Relaxed point defects in Zn2HfO4 (P4122)

Each is one defect in a periodic cell, named by the atoms that it adds and removes. Nearby atoms may have rearranged, and its site needn't be the most stable one. Unless it was free, the lattice is the bulk crystal's, which may come from another functional.

One interstitial O atom (Hf16O65Zn32, charge -1, atomic moments summing to 0.9 μB), loosely relaxed in r2SCAN:
113
Lattice="6.1715 6.1715 -8.6108 6.1715 -6.1715 -8.6108 -6.1715 6.1715 -8.6108" pbc="T T T"
O 6.084 4.644 -23.641
Zn 4.709 6.234 -23.583
O 4.545 3.209 -21.626
O 7.747 3.222 -21.456
Zn 6.148 4.798 -21.524
O 4.56 6.082 -21.537
O 6.203 1.557 -19.389
Hf 7.551 3.069 -19.39
O 2.928 4.604 -19.432
O 6.191 4.58 -19.429
O 2.914 1.608 -19.274
O 9.092 1.583 -19.291
O 2.981 7.813 -19.292
Zn 4.564 4.556 -18.268
O 1.627 0.067 -17.253
O 7.63 2.898 -17.326
O 2.158 3.169 -17.27
O 1.574 6.273 -17.28
O 1.634 9.158 -17.307
O 4.655 0.016 -17.155
O 10.719 0.067 -17.191
Zn 0.002 1.163 -17.222
Hf 3.173 1.391 -17.238
Zn 6.173 1.388 -17.222
Hf 9.174 1.392 -17.207
O 0.003 3.208 -17.222
O 4.6 6.22 -17.162
Hf 3.105 7.592 -17.236
O 4.717 2.898 -17.118
Zn 7.783 4.556 -16.176
Zn 1.605 4.674 -16.102
Hf -1.294 3.176 -15.312
O 3.256 1.583 -15.153
O 9.434 1.609 -15.171
O 3.21 7.778 -15.168
O -0.078 1.551 -15.098
O 6.145 1.557 -15.056
Hf 4.797 3.069 -15.055
Zn 4.83 6.151 -15.071
O -0.066 7.8 -15.132
Hf -1.437 9.308 -15.082
O 6.114 -1.596 -14.983
O 9.343 -1.606 -14.959
Zn 4.817 0.001 -15.04
O 3.279 4.58 -14.96
O 6.156 4.58 -15.016
O -0.017 4.712 -14.952
Zn -1.405 6.24 -15.032
Zn 1.58 1.572 -14.019
Zn 7.81 1.578 -13.991
Zn 1.563 7.751 -14.001
O -1.552 3.219 -13.126
O 4.519 -2.97 -12.993
O 4.576 -0.055 -12.956
O 4.601 3.222 -12.988
Hf -3.033 4.694 -12.974
O -1.592 6.129 -12.96
O 4.623 6.12 -12.961
Hf 9.209 -1.478 -12.859
Hf 3.065 -1.407 -12.917
Zn 6.181 -1.38 -12.914
O 1.554 -0.05 -12.873
O 7.767 -0.043 -12.873
Zn -0.006 4.793 -12.919
Hf 3.112 4.764 -12.917
Zn 6.202 4.798 -12.922
O 1.601 6.116 -12.878
O 1.656 3.202 -12.842
O 7.802 3.209 -12.818
O 7.727 -2.952 -12.708
Zn -1.568 1.609 -11.922
Zn 4.613 1.579 -11.833
Zn 4.597 7.743 -11.814
Zn -1.633 7.75 -11.842
O 2.896 -1.591 -10.873
O 6.192 -1.46 -10.88
O -3.167 4.565 -10.874
O 0.062 4.576 -10.851
O 2.962 4.558 -10.856
Zn 1.344 -0.02 -10.763
Zn 7.58 0.068 -10.801
Hf 1.429 3.066 -10.794
Hf 7.612 3.137 -10.751
O 6.263 4.644 -10.804
Zn 1.359 6.173 -10.795
O 6.254 -4.62 -10.735
O 0.049 1.578 -10.733
O 2.966 1.607 -10.665
O 6.242 1.628 -10.702
Hf 7.47 -2.996 -10.521
Zn 4.569 -1.498 -9.731
Zn -1.549 4.571 -9.69
Zn 4.602 4.599 -9.715
O 1.575 0.049 -8.671
O 1.585 2.95 -8.718
O 1.52 6.188 -8.679
O 4.019 -3.003 -8.563
O 4.601 0.101 -8.552
Zn 0.002 1.383 -8.611
Hf 3.07 1.421 -8.597
Zn 6.173 1.408 -8.611
O -1.58 2.949 -8.506
O 4.542 2.985 -8.527
Zn -4.597 4.599 -7.508
Zn 1.554 4.572 -7.532
O -0.046 1.578 -6.49
O 3.194 1.642 -6.541
O 3.248 -1.567 -6.401
Hf -1.425 3.066 -6.43
O -2.958 4.557 -6.366
Zn 1.57 1.61 -5.301
O 1.617 -0.088 -4.297
Zn 1.467 0.063 -2.251

One interstitial Zn atom (Hf16O64Zn33, charge +2), loosely relaxed in r2SCAN:
113
Lattice="6.1715 6.1715 -8.6108 6.1715 -6.1715 -8.6108 -6.1715 6.1715 -8.6108" pbc="T T T"
Zn 4.819 6.15 -23.687
O 6.156 4.581 -23.606
O 4.576 3.229 -21.615
O 4.608 6.135 -21.576
O 7.824 3.199 -21.458
Hf 3.103 4.78 -21.517
Zn 6.171 4.818 -21.528
O 2.934 4.606 -19.472
O 6.21 1.585 -19.408
Hf 7.625 3.072 -19.435
O 6.233 4.564 -19.435
O 2.949 1.648 -19.285
O 9.102 1.571 -19.272
O 2.944 7.824 -19.287
Zn 4.571 4.718 -18.354
Zn 5.939 1.918 -17.5
O 1.574 0.073 -17.267
Hf 2.991 1.482 -17.252
O 7.688 2.907 -17.324
O 1.564 2.986 -17.341
O 1.597 6.255 -17.277
O 1.599 9.159 -17.305
O 10.752 0.054 -17.163
O 4.629 0.178 -17.193
Hf 9.246 1.395 -17.207
O 4.596 6.277 -17.164
Zn 0.011 7.545 -17.223
Hf 3.087 7.635 -17.23
O 4.452 3.09 -17.124
Zn 1.554 4.627 -16.153
Zn 6.279 -0.099 -16.116
Zn 7.734 4.591 -16.148
O 9.316 1.63 -15.163
O 3.075 1.734 -15.169
O 3.231 7.832 -15.157
O -0.105 1.574 -15.138
O 6.002 1.555 -15.086
Hf -1.455 3.093 -15.063
Zn -1.371 6.154 -15.072
Zn 4.769 6.211 -15.061
O -0.031 7.719 -15.134
Hf -1.358 9.227 -15.055
O 9.494 -1.578 -14.961
O 3.264 -1.522 -14.967
Hf 4.697 3.186 -15.041
O -0.069 4.575 -15.022
O 3.19 4.613 -14.958
O 6.101 4.606 -15.02
Zn 4.216 0.238 -14.785
Zn 1.592 7.719 -14.01
Zn 1.444 1.6 -13.938
Zn 7.734 1.63 -13.938
O 4.597 -2.936 -13.019
O -1.641 3.233 -13.008
O 4.524 3.223 -13.006
O -1.589 6.118 -12.991
O 4.576 6.132 -12.972
Hf 3.099 -1.464 -12.854
Zn 6.185 -1.338 -12.941
O 1.606 -0.066 -12.862
O 4.585 -0.046 -12.89
O 7.748 -0.037 -12.889
Zn -0.017 4.794 -12.92
Hf 3.058 4.789 -12.877
Zn 6.159 4.832 -12.908
O 7.799 -2.936 -12.848
O 1.571 3.236 -12.821
O 7.735 3.257 -12.82
O 1.551 6.127 -12.849
Zn -1.625 7.751 -11.898
Zn -1.6 1.599 -11.849
Zn 4.591 1.62 -11.792
Zn 4.59 7.75 -11.839
O -3.255 4.613 -10.857
Hf 7.553 -3.053 -10.81
O 2.971 -1.654 -10.828
O 6.216 -1.543 -10.842
Zn 1.35 0 -10.767
Zn 7.556 0.029 -10.767
Hf 1.381 3.062 -10.776
Hf 7.557 3.12 -10.75
O 2.925 4.548 -10.834
O 0.035 4.597 -10.795
O 6.193 4.618 -10.818
O 6.21 -4.573 -10.706
O 0.029 1.56 -10.719
O 2.941 1.596 -10.682
O 6.223 1.596 -10.695
Zn 1.336 6.159 -10.746
Zn 4.629 -1.595 -9.67
Zn -1.627 4.618 -9.733
Zn 4.578 4.593 -9.682
O 1.59 0.013 -8.689
O 1.574 2.846 -8.722
Zn 6.134 -4.78 -8.623
O 4.624 0.03 -8.552
Zn 0.023 1.342 -8.599
Hf 3.116 1.358 -8.63
O 1.648 6.078 -8.629
O 4.509 -3.231 -8.522
O -1.631 3.034 -8.515
O 4.536 2.961 -8.51
Zn 1.899 4.291 -7.553
Zn -4.593 4.608 -7.531
O 3.214 1.628 -6.562
O -0.056 1.583 -6.52
Hf -1.39 3.094 -6.476
O 3.185 -1.601 -6.377
O 0.108 4.51 -6.432
Zn 1.578 1.586 -5.391
Hf 3.059 -1.387 -4.318
O 1.559 -0.025 -4.249
Zn 1.342 0.017 -2.159

One interstitial Hf atom (Hf17O64Zn32, charge +4), loosely relaxed in r2SCAN:
113
Lattice="6.1715 6.1715 -8.6108 6.1715 -6.1715 -8.6108 -6.1715 6.1715 -8.6108" pbc="T T T"
Zn 4.837 6.153 -23.724
O 6.125 4.6 -23.634
O 4.51 3.246 -21.621
O 4.56 6.18 -21.625
O 7.764 3.199 -21.464
Zn 6.105 4.798 -21.525
O 2.886 4.634 -19.516
O 6.15 4.578 -19.453
Hf 7.514 3.111 -19.422
O 6.24 1.552 -19.307
O 3.009 1.672 -19.255
O 2.966 7.792 -19.275
O 9.356 1.889 -19.247
Zn 4.535 4.602 -18.3
O 1.448 6.23 -17.361
O 1.581 0.112 -17.272
O 7.785 2.974 -17.338
O 1.477 3.148 -17.335
O 1.604 9.147 -17.31
O 10.763 0.109 -17.172
Hf 3.134 1.408 -17.216
Hf 9.209 1.405 -17.231
Zn 6.172 1.465 -17.222
Hf 0.01 4.846 -17.219
O 4.569 6.22 -17.181
Hf 3.073 7.564 -17.19
Zn 0.003 7.855 -17.222
O 4.585 0.074 -17.126
O 4.56 2.974 -17.108
Zn 1.837 3.645 -15.416
O 9.336 1.669 -15.192
O 2.991 1.885 -15.195
O 0.028 4.496 -15.184
O 3.191 7.775 -15.152
Zn 4.912 -0.068 -15.105
O -0.073 1.609 -15.13
O 6.105 1.554 -15.139
Zn 4.828 6.15 -15.104
O -0.076 7.752 -15.102
Hf -1.423 9.281 -15.068
O 9.394 -1.572 -15.024
Hf -1.52 3.031 -14.954
Hf 4.831 3.115 -15.024
O 6.191 4.585 -14.993
O 3.354 4.655 -14.887
Zn -1.515 6.312 -14.921
Zn 7.707 1.625 -13.984
Zn 1.561 7.71 -13.979
Zn 1.467 1.52 -13.881
O 4.582 -2.894 -12.968
Hf 3.008 -1.374 -13.016
Zn 6.16 -1.381 -13.002
Hf 9.248 -1.352 -12.991
O 4.581 -0.06 -13.042
O 4.581 3.203 -12.982
O -1.549 3.265 -12.96
O 4.676 6.112 -12.971
O 7.722 -2.905 -12.873
O 1.495 -0.069 -12.861
O 7.685 -0.042 -12.92
O 1.594 3.275 -12.873
Zn 6.239 4.803 -12.921
O -1.511 6.129 -12.916
O 7.834 3.248 -12.827
Hf -3.072 4.817 -12.846
Zn 0.015 4.789 -12.835
Hf 3.167 4.802 -12.817
O 1.592 6.111 -12.793
Zn 4.614 1.541 -11.859
Zn -1.535 7.795 -11.851
Zn -1.556 1.58 -11.796
Hf 7.692 -3.14 -10.875
O 2.817 -1.517 -10.946
Zn 7.687 0.14 -10.914
Hf 1.438 3.056 -10.767
Hf 7.595 3.111 -10.769
O 0.034 4.532 -10.752
O -3.223 4.603 -10.812
O 2.947 4.579 -10.8
O 6.221 4.602 -10.813
O 6.25 -4.565 -10.702
Zn 1.337 -0.029 -10.732
O 0.073 1.556 -10.703
O 2.984 1.602 -10.686
O 6.25 1.581 -10.735
Zn 1.26 6.1 -10.731
O 6.146 -1.676 -10.644
Zn 4.332 -2.508 -10.393
Zn 4.597 4.622 -9.676
Zn -1.592 4.561 -9.639
O 1.603 0.047 -8.656
O 1.647 2.91 -8.715
O 1.586 6.244 -8.71
Zn 6.172 -4.811 -8.613
Zn 0.001 1.367 -8.612
Hf 3.105 1.385 -8.65
O 4.702 -3.03 -8.492
O 4.73 0.051 -8.474
O -1.644 2.915 -8.514
O 4.57 2.972 -8.528
Zn -4.593 4.623 -7.55
Zn 1.593 4.557 -7.59
Zn 1.635 -1.569 -7.535
O 3.207 1.62 -6.563
O -0.071 1.558 -6.524
Hf -1.435 3.059 -6.463
O -0.032 4.535 -6.475
O -2.945 4.58 -6.424
O 3.286 -1.539 -6.321
Zn 1.558 1.582 -5.429
O 1.615 0.009 -4.213
Zn -1.466 1.532 -3.336
Zn 1.341 -0.017 -2.112

O in place of one Zn atom (Hf16O65Zn31, charge +2), loosely relaxed in r2SCAN:
112
Lattice="6.1715 6.1715 -8.6108 6.1715 -6.1715 -8.6108 -6.1715 6.1715 -8.6108" pbc="T T T"
O 6.078 4.638 -23.547
Zn 4.779 6.247 -23.469
O 4.542 3.201 -21.58
Zn 6.153 4.771 -21.455
O 4.582 6.097 -21.475
O 7.756 3.206 -21.422
Hf 7.552 3.063 -19.384
O 2.911 4.544 -19.437
O 6.207 4.572 -19.388
O 2.864 1.544 -19.259
O 6.213 1.544 -19.262
O 9.15 1.597 -19.294
O 2.97 7.817 -19.292
Zn 4.549 4.617 -18.3
O 7.881 0.055 -17.268
O 7.827 2.949 -17.304
O 1.633 3.02 -17.326
O 1.568 6.26 -17.303
O 1.598 9.159 -17.335
O 11.193 0.017 -17.163
O 4.465 0.054 -17.18
O 0.006 0.79 -17.226
Zn 6.172 1.207 -17.223
Hf 3.067 1.575 -17.208
Hf 9.279 1.578 -17.237
O 4.592 6.233 -17.175
Zn 0.002 7.583 -17.221
Hf 3.095 7.6 -17.234
O 4.519 2.947 -17.14
Zn 1.612 4.645 -16.169
Zn 1.516 10.529 -15.961
O 6.134 1.546 -15.186
O 9.483 1.541 -15.186
O 3.199 1.595 -15.152
O 3.199 7.803 -15.178
Zn 4.721 -0.004 -15.092
Hf -1.29 3.107 -15.117
Hf 4.793 3.064 -15.058
O 6.139 4.573 -15.054
Zn -1.337 6.199 -15.067
Zn 4.802 6.167 -15.106
O -0.04 7.803 -15.122
O 3.175 -1.596 -14.972
O 6.101 -1.55 -15.038
O 9.413 -1.549 -14.952
O 0.007 4.637 -15.003
O 3.246 4.551 -15
Hf -1.455 9.262 -15.033
O -0.043 1.553 -14.891
Zn 7.778 1.554 -14.034
Zn 1.583 7.729 -13.991
Zn 1.621 1.563 -13.911
O 4.546 -2.947 -13.032
O 4.579 -0.048 -12.989
O -1.57 3.233 -13.024
O 4.589 3.203 -13.022
Hf -3.043 4.726 -12.971
Hf 3.086 4.751 -12.951
Zn 6.193 4.773 -12.989
O -1.569 6.132 -12.981
O 4.607 6.099 -13.032
Hf 3.091 -1.419 -12.884
Zn 6.169 -1.356 -12.948
Hf 9.216 -1.444 -12.862
O 7.743 -0.037 -12.854
O 7.802 3.202 -12.866
Zn 0.006 4.812 -12.891
O 7.743 -2.938 -12.816
O 1.567 -0.074 -12.803
O 1.629 3.225 -12.805
O 1.596 6.121 -12.848
Zn 4.555 7.735 -11.926
Zn -1.553 1.618 -11.837
Zn 4.593 1.557 -11.84
Zn -1.601 7.724 -11.803
O -3.238 4.623 -10.881
O 3.003 4.577 -10.863
O 6.267 4.637 -10.9
O 2.927 -1.62 -10.836
O 6.165 -1.535 -10.833
Zn 7.512 0.025 -10.767
Hf 7.629 3.089 -10.804
O 0.075 4.622 -10.801
Hf 7.464 -3.062 -10.723
Zn 1.371 -0.005 -10.73
O 0.068 1.59 -10.694
O 2.976 1.63 -10.657
O 6.217 1.628 -10.711
Hf 1.422 3.096 -10.746
Zn 1.457 6.168 -10.747
Zn 4.661 4.377 -9.86
Zn 4.561 -1.525 -9.667
Zn -1.593 4.604 -9.708
O 1.584 0.063 -8.661
O 1.618 2.974 -8.69
O -5.021 6.185 -8.684
Zn 0.003 1.387 -8.612
Hf 3.082 1.429 -8.603
O 4.539 -3.149 -8.51
O 4.607 0.089 -8.531
O -1.614 2.974 -8.535
O 4.577 2.988 -8.503
Zn 1.625 -1.551 -7.534
Zn 1.6 4.605 -7.519
O -0.063 1.588 -6.531
O 3.206 1.644 -6.543
Hf -1.416 3.096 -6.48
O 3.263 -1.627 -6.396
Zn 1.56 1.616 -5.389
O 1.594 -0.074 -4.357
Zn 1.403 0.071 -2.363
O 0.049 1.549 -2.333

O in place of one Zn atom (Hf16O65Zn31, charge -2), loosely relaxed in r2SCAN:
112
Lattice="6.1715 6.1715 -8.6108 6.1715 -6.1715 -8.6108 -6.1715 6.1715 -8.6108" pbc="T T T"
Zn 5.21 6.194 -23.944
O 4.584 3.217 -21.6
O 4.613 6.096 -21.59
Zn 6.155 4.805 -21.507
O 7.808 3.184 -21.44
O 2.961 4.604 -19.492
O 6.25 1.568 -19.359
Hf 7.597 3.071 -19.355
O 6.23 4.578 -19.428
O 9.162 1.626 -19.28
O 2.986 1.651 -19.258
O 2.977 7.746 -19.294
Zn 4.574 4.543 -18.313
O 7.762 0.086 -17.287
O 7.709 2.924 -17.318
O 1.746 3.04 -17.333
O 1.587 6.224 -17.262
O 1.614 9.076 -17.319
O 4.615 0.09 -17.163
Hf 2.996 1.403 -17.214
Zn 6.187 1.408 -17.216
Hf 9.379 1.378 -17.223
O 4.607 6.192 -17.166
Zn 0.018 7.561 -17.213
Hf 3.104 7.556 -17.231
O 4.603 2.939 -17.12
Zn 1.625 10.692 -16.163
Zn 7.798 4.537 -16.119
Zn 1.577 4.583 -16.142
O 9.348 1.705 -15.195
O 3.232 7.77 -15.166
Zn 4.807 0.003 -15.09
O 3.236 1.594 -15.139
O 6.116 1.573 -15.082
Hf -1.38 3.038 -15.062
Hf 4.766 3.075 -15.085
Zn -1.404 6.138 -15.068
Zn 4.806 6.149 -15.07
O -0.061 7.714 -15.106
O -0.051 4.598 -15.019
O 3.223 4.557 -14.969
O 6.132 4.582 -15.012
Hf -1.428 9.236 -15.036
O 0.014 10.683 -15.004
O -0.05 1.589 -14.739
Zn 7.773 1.612 -14.015
Zn 1.573 7.724 -13.994
Zn 1.662 1.573 -13.925
O 4.57 -2.956 -13.043
Hf 3.081 -1.446 -12.957
Hf 9.267 -1.384 -12.953
O 4.599 -0.079 -12.967
O -1.596 3.248 -12.989
O 4.565 3.201 -13.001
O 4.602 6.095 -12.987
Zn 6.21 -1.389 -12.944
O 7.758 -0.029 -12.906
Hf 3.097 4.738 -12.913
Hf -3.082 4.812 -12.86
Zn -0.007 4.781 -12.916
Zn 6.207 4.794 -12.926
O -1.554 6.135 -12.927
O 7.787 -2.926 -12.834
O 1.593 -0.086 -12.845
O 1.624 3.222 -12.797
O 7.78 3.228 -12.821
O 1.588 6.101 -12.849
Zn -1.544 1.572 -11.913
Zn 4.556 7.752 -11.902
Zn 4.619 1.565 -11.843
Zn -1.586 7.764 -11.807
O 2.942 -1.582 -10.89
O 6.256 -1.546 -10.852
O 2.94 4.548 -10.856
Zn 1.4 -0.027 -10.762
Zn 7.616 -0.01 -10.783
Hf 1.404 3.077 -10.754
Hf 7.628 3.073 -10.78
O -3.183 4.481 -10.827
O 6.175 4.517 -10.801
O 0.056 4.585 -10.796
Hf 7.585 -3.122 -10.736
O 0.065 1.549 -10.707
O 2.967 1.602 -10.658
O 6.254 1.551 -10.722
Zn 1.377 6.163 -10.739
Zn 4.614 -1.336 -9.878
Zn 4.53 4.478 -9.676
Zn -1.585 4.631 -9.663
O 1.586 0.02 -8.658
O 1.615 2.955 -8.696
O 4.608 0.104 -8.575
Zn 0.005 1.332 -8.617
Hf 3.067 1.411 -8.576
O -4.531 6.124 -8.635
O 4.145 -2.752 -8.531
O -1.591 2.937 -8.532
O 4.579 2.894 -8.493
O 4.426 5.972 -8.493
O 5.145 -3.862 -8.434
Zn 1.625 4.641 -7.554
O -0.034 1.557 -6.516
O 3.213 1.569 -6.522
Hf -1.377 3.077 -6.481
O -2.928 4.549 -6.395
O 3.19 4.456 -6.359
O -0.037 4.593 -6.433
O 3.222 -1.546 -6.301
Zn 1.571 1.574 -5.306
O 1.56 -0.064 -4.223
O 0.054 1.634 -2.348
Zn 0.927 0.026 -1.836

O in place of one Zn atom (Hf16O65Zn31, charge -4), loosely relaxed in r2SCAN:
112
Lattice="6.1715 6.1715 -8.6108 6.1715 -6.1715 -8.6108 -6.1715 6.1715 -8.6108" pbc="T T T"
Zn 4.946 6.169 -23.806
O 4.544 3.209 -21.654
O 4.583 6.107 -21.654
Zn 6.09 4.765 -21.488
O 7.757 3.19 -21.418
Zn 4.555 7.737 -20.527
O 2.929 4.718 -19.632
O 6.141 4.542 -19.395
O 9.103 1.589 -19.313
O 3.101 1.753 -19.274
Hf 7.519 3.072 -19.329
O 2.947 7.776 -19.302
Zn 4.309 4.44 -18.176
O 0.934 2.006 -17.547
O 2.538 3.64 -17.467
O 7.77 0.067 -17.284
Hf 9.36 1.414 -17.263
O 7.794 2.921 -17.307
O 1.53 6.303 -17.259
Hf 3.064 7.586 -17.255
O 1.578 9.09 -17.321
Zn 6.167 1.323 -17.209
Hf 2.902 1.49 -17.229
O 4.555 6.204 -17.155
O 4.602 0.082 -17.116
O 4.829 2.819 -17.046
Zn 1.632 4.642 -16.151
Zn 7.769 4.539 -16.089
Zn 1.609 10.674 -16.087
O 9.43 1.575 -15.205
Hf -1.312 3.024 -15.155
O 3.174 7.789 -15.162
Zn 4.752 0.003 -15.087
O 3.212 1.629 -15.122
O 0.008 4.579 -15.071
Zn -1.381 6.117 -15.098
Zn 4.769 6.123 -15.078
O -0.077 7.718 -15.122
Hf -1.446 9.222 -15.068
O 6.143 1.527 -14.996
Hf 4.825 3.039 -15.042
O 6.136 4.59 -14.96
O -0.047 10.701 -15.015
O 3.213 -1.627 -14.925
O -0.057 1.544 -14.907
O 3.28 4.568 -14.93
Zn 1.609 1.53 -13.969
Zn 7.815 1.617 -13.997
Zn 1.55 7.712 -13.974
O -1.556 3.213 -13.061
O 4.524 -2.935 -13.028
Hf 9.195 -1.396 -12.992
O 4.522 3.176 -12.956
O -1.527 6.103 -13.003
O 4.526 6.107 -12.979
O 7.756 -2.896 -12.872
Hf 3.059 -1.434 -12.885
Zn 6.173 -1.428 -12.886
O 4.569 -0.083 -12.941
O 7.711 -0.029 -12.947
Zn -0.013 4.734 -12.918
Hf 3.09 4.686 -12.915
O 1.567 6.06 -12.876
O 1.532 -0.094 -12.809
O 1.582 3.182 -12.799
O 7.796 3.223 -12.814
Zn 6.221 5.089 -12.781
Zn -1.587 7.729 -11.853
Zn 4.518 7.782 -11.898
Zn 4.615 1.555 -11.824
O -3.102 4.426 -10.925
O 2.919 -1.628 -10.833
O 6.239 -1.562 -10.805
Zn 7.586 0.004 -10.799
Hf 1.35 3.053 -10.755
Hf 7.601 3.207 -10.753
O 2.891 4.534 -10.836
O 0.029 4.572 -10.782
O 6.151 4.626 -10.768
Zn 1.379 6.144 -10.77
O 0.082 7.693 -10.778
Zn 1.286 -0.064 -10.732
O 0.003 1.538 -10.701
O 2.929 1.596 -10.656
O 6.259 1.603 -10.74
Hf 7.596 -3.168 -10.629
Zn 4.61 -1.592 -9.715
Zn 4.477 4.45 -9.7
Zn -1.662 4.688 -9.632
O 1.537 0.012 -8.654
Zn 6.147 1.4 -8.663
O 1.573 2.928 -8.695
O -4.27 5.885 -8.686
O 4.635 6.149 -8.68
O 4.572 0.048 -8.58
Zn -0.051 1.333 -8.594
Hf 3.043 1.368 -8.597
O 4.444 -3.153 -8.544
O 4.553 2.885 -8.538
O -1.635 2.961 -8.517
Zn 1.551 4.613 -7.552
O 3.182 1.606 -6.565
O -0.097 1.558 -6.516
Hf -1.441 3.081 -6.465
O 3.233 4.547 -6.475
O 3.283 -1.635 -6.403
O -0.074 4.574 -6.421
Zn 1.518 1.634 -5.308
O 1.67 -0.09 -4.51
Hf 3.097 -1.409 -4.321
O 0.101 1.56 -2.65
Zn 0.281 0.316 -1.084

O in place of one Zn atom (Hf16O65Zn31, charge +1, atomic moments summing to 0.9 μB), loosely relaxed in r2SCAN:
112
Lattice="6.1715 6.1715 -8.6108 6.1715 -6.1715 -8.6108 -6.1715 6.1715 -8.6108" pbc="T T T"
O 6.086 4.625 -23.545
Zn 4.809 6.249 -23.448
O 4.542 3.201 -21.574
Hf 3.052 4.737 -21.465
O 7.763 3.197 -21.418
Zn 6.157 4.781 -21.449
O 4.581 6.093 -21.444
Hf 7.557 3.066 -19.381
O 2.905 4.551 -19.434
O 6.213 4.569 -19.368
O 2.863 1.544 -19.27
O 6.219 1.542 -19.26
O 9.149 1.596 -19.282
O 2.969 7.816 -19.295
Zn 4.544 4.615 -18.305
O 7.887 0.056 -17.261
O 7.832 2.945 -17.302
O 1.628 3.022 -17.328
O 1.566 6.264 -17.298
O 1.596 9.16 -17.339
O 11.173 0 -17.187
O 4.459 0.055 -17.186
Zn 6.173 1.203 -17.223
Hf 3.052 1.574 -17.225
Hf 9.294 1.575 -17.222
O 4.588 6.235 -17.177
Zn 0.002 7.591 -17.222
Hf 3.092 7.604 -17.24
O 4.515 2.943 -17.144
Zn 1.604 4.64 -16.171
Zn 1.516 10.555 -15.985
O 6.129 1.543 -15.186
O 9.483 1.543 -15.176
O 3.198 1.594 -15.165
O 3.196 7.806 -15.183
Zn 4.71 -0.004 -15.091
Hf -1.278 3.089 -15.105
Hf 4.79 3.066 -15.064
O 6.131 4.57 -15.077
Zn -1.342 6.192 -15.067
Zn 4.802 6.168 -15.11
O -0.043 7.794 -15.119
O 3.17 -1.594 -14.974
O 6.097 -1.548 -15.049
O 3.237 4.544 -15.002
O 0.004 4.638 -15.004
Hf -1.447 9.268 -15.024
O 9.417 -1.554 -14.946
O -0.041 1.566 -14.868
Zn 7.78 1.557 -14.036
Zn 1.582 7.727 -13.992
Zn 1.625 1.559 -13.905
O 4.545 -2.945 -13.041
Zn 6.174 -1.355 -12.955
O 4.578 -0.053 -12.988
O -1.569 3.246 -13.014
O 4.583 3.195 -13.028
Hf 3.087 4.742 -12.954
Zn 6.189 4.784 -12.998
O -1.565 6.137 -12.976
O 4.599 6.095 -13.043
Hf 3.089 -1.427 -12.881
O 7.741 -0.034 -12.858
O 7.805 3.201 -12.872
Zn 0.003 4.815 -12.882
O 7.744 -2.925 -12.821
O 1.574 -0.077 -12.791
O 1.63 3.225 -12.795
O 1.599 6.118 -12.849
Zn 4.55 7.732 -11.932
Zn -1.55 1.626 -11.841
Zn 4.595 1.555 -11.841
Zn -1.604 7.729 -11.798
O -3.243 4.62 -10.889
O 3.006 4.577 -10.861
O 6.261 4.623 -10.904
O 2.937 -1.626 -10.832
O 6.169 -1.534 -10.831
Zn 7.517 0.018 -10.765
Hf 7.623 3.096 -10.812
O 0.08 4.623 -10.787
Hf 7.452 -3.082 -10.73
Zn 1.37 -0.006 -10.723
O 0.07 1.594 -10.687
O 2.98 1.632 -10.652
O 6.221 1.621 -10.715
Hf 1.425 3.1 -10.741
Zn 1.468 6.168 -10.746
Zn 4.662 4.385 -9.851
Zn 4.57 -1.532 -9.663
Zn -1.602 4.606 -9.717
O 1.587 0.064 -8.657
O 1.624 2.976 -8.685
O -5.003 6.171 -8.654
O 6.173 -5.403 -8.613
Zn 0.002 1.385 -8.611
Hf 3.085 1.432 -8.597
O 4.547 -3.15 -8.506
O 4.61 0.091 -8.536
O -1.619 2.976 -8.54
O 4.581 2.987 -8.498
Zn 1.629 -1.555 -7.528
Zn 1.608 4.606 -7.51
O -0.066 1.595 -6.536
O 3.21 1.644 -6.541
Hf -1.42 3.101 -6.485
O 3.269 -1.621 -6.4
Zn 1.557 1.626 -5.385
Hf 3.123 -1.434 -4.369
O 1.594 -0.077 -4.392
Zn 1.364 0.077 -2.389
O 0.044 1.567 -2.356
